Relaxed structures: P42/mnm MgF2(100) on R-3m BaGeF6(11-20)

6 cells of MgF2(100) on 3 of BaGeF6(11-20), with [001] along [1-102]; the film is strained by +4.2% and +2.4% in the plane and −3.3% along its normal. The learned potential PET-MAD placed the film on the substrate, for up to three pairs of terminations. DFT then relaxed up to 6 Å on each side of the interface, with the rest of the substrate held and the rest of the film rigid, and the same atoms of each slab alone.

The strained slab of P42/mnm MgF2(100) alone (96 F and 48 Mg atoms), relaxed in r2SCAN+rVV10:
144
Lattice="-1.3614 6.157 0 -14.4364 0 0 0 0 30.72" pbc="T T F"
F -0.331 0.943 6.591
F -10.183 1.969 6.591
F -5.598 2.995 6.591
F -1.012 4.021 6.591
F -10.863 5.048 6.591
F -6.278 6.074 6.591
Mg -9.278 0.555 7.528
Mg -4.693 1.581 7.528
Mg -14.544 2.607 7.528
Mg -9.959 3.633 7.529
Mg -5.374 4.659 7.528
Mg -15.225 5.685 7.529
F -3.302 0.277 8.38
F -13.153 1.303 8.38
F -8.568 2.329 8.381
F -3.982 3.355 8.381
F -13.834 4.381 8.38
F -9.248 5.407 8.381
F -10.592 0.26 8.928
F -6.007 1.286 8.928
F -1.422 2.312 8.927
F -11.273 3.338 8.927
F -6.687 4.364 8.928
F -2.102 5.391 8.928
Mg -1.987 0.571 9.797
Mg -11.838 1.597 9.797
Mg -7.253 2.623 9.797
Mg -2.667 3.65 9.797
Mg -12.519 4.676 9.797
Mg -7.933 5.702 9.797
F -7.806 0.885 10.679
F -3.221 1.911 10.679
F -13.072 2.937 10.679
F -8.486 3.963 10.679
F -3.901 4.99 10.679
F -13.753 6.016 10.679
F -0.584 0.886 11.151
F -10.436 1.913 11.151
F -5.851 2.939 11.151
F -1.265 3.965 11.151
F -11.117 4.991 11.151
F -6.531 6.017 11.151
Mg -9.205 0.572 12.037
Mg -4.62 1.598 12.037
Mg -14.471 2.624 12.037
Mg -9.886 3.65 12.037
Mg -5.301 4.677 12.037
Mg -15.152 5.703 12.037
F -3.386 0.255 12.909
F -13.237 1.281 12.909
F -8.652 2.307 12.909
F -4.066 3.333 12.909
F -13.918 4.359 12.909
F -9.332 5.386 12.909
F -10.607 0.257 13.378
F -6.021 1.283 13.378
F -1.436 2.309 13.378
F -11.287 3.335 13.378
F -6.702 4.362 13.378
F -2.117 5.388 13.378
Mg -1.987 0.574 14.253
Mg -11.838 1.6 14.253
Mg -7.253 2.626 14.253
Mg -2.668 3.652 14.253
Mg -12.519 4.678 14.253
Mg -7.934 5.705 14.253
F -7.806 0.89 15.127
F -3.22 1.916 15.127
F -13.072 2.942 15.127
F -8.486 3.968 15.127
F -3.901 4.995 15.127
F -13.752 6.021 15.127
F -0.586 0.889 15.594
F -10.437 1.915 15.594
F -5.852 2.941 15.594
F -1.267 3.967 15.594
F -11.118 4.994 15.594
F -6.533 6.02 15.594
Mg -9.205 0.572 16.47
Mg -4.62 1.598 16.47
Mg -14.471 2.624 16.47
Mg -9.886 3.65 16.47
Mg -5.301 4.677 16.47
Mg -15.152 5.703 16.47
F -3.386 0.255 17.343
F -13.237 1.281 17.343
F -8.652 2.307 17.343
F -4.066 3.333 17.343
F -13.918 4.359 17.343
F -9.332 5.386 17.343
F -10.607 0.257 17.812
F -6.021 1.283 17.812
F -1.436 2.309 17.812
F -11.287 3.335 17.812
F -6.702 4.362 17.812
F -2.117 5.388 17.812
Mg -1.987 0.574 18.686
Mg -11.838 1.6 18.686
Mg -7.253 2.626 18.686
Mg -2.668 3.652 18.686
Mg -12.519 4.678 18.686
Mg -7.934 5.705 18.686
F -7.805 0.886 19.571
F -3.22 1.913 19.571
F -13.071 2.939 19.571
F -8.486 3.965 19.571
F -3.9 4.991 19.571
F -13.751 6.017 19.571
F -0.591 0.885 20.043
F -10.442 1.912 20.043
F -5.857 2.938 20.043
F -1.272 3.964 20.043
F -11.123 4.99 20.043
F -6.538 6.016 20.043
Mg -9.209 0.571 20.924
Mg -4.623 1.597 20.924
Mg -14.474 2.623 20.924
Mg -9.889 3.65 20.924
Mg -5.304 4.676 20.924
Mg -15.155 5.702 20.924
F -3.376 0.26 21.802
F -13.227 1.286 21.802
F -8.642 2.312 21.802
F -4.057 3.338 21.802
F -13.908 4.364 21.802
F -9.323 5.39 21.802
F -10.524 0.278 22.345
F -5.939 1.304 22.345
F -1.354 2.33 22.345
F -11.205 3.356 22.345
F -6.62 4.382 22.345
F -2.035 5.409 22.345
Mg -2.058 0.555 23.199
Mg -11.91 1.581 23.199
Mg -7.324 2.607 23.199
Mg -2.739 3.633 23.199
Mg -12.59 4.659 23.199
Mg -8.005 5.686 23.199
F -7.539 0.944 24.152
F -2.953 1.97 24.152
F -12.805 2.996 24.152
F -8.219 4.022 24.152
F -3.634 5.048 24.152
F -13.485 6.074 24.152
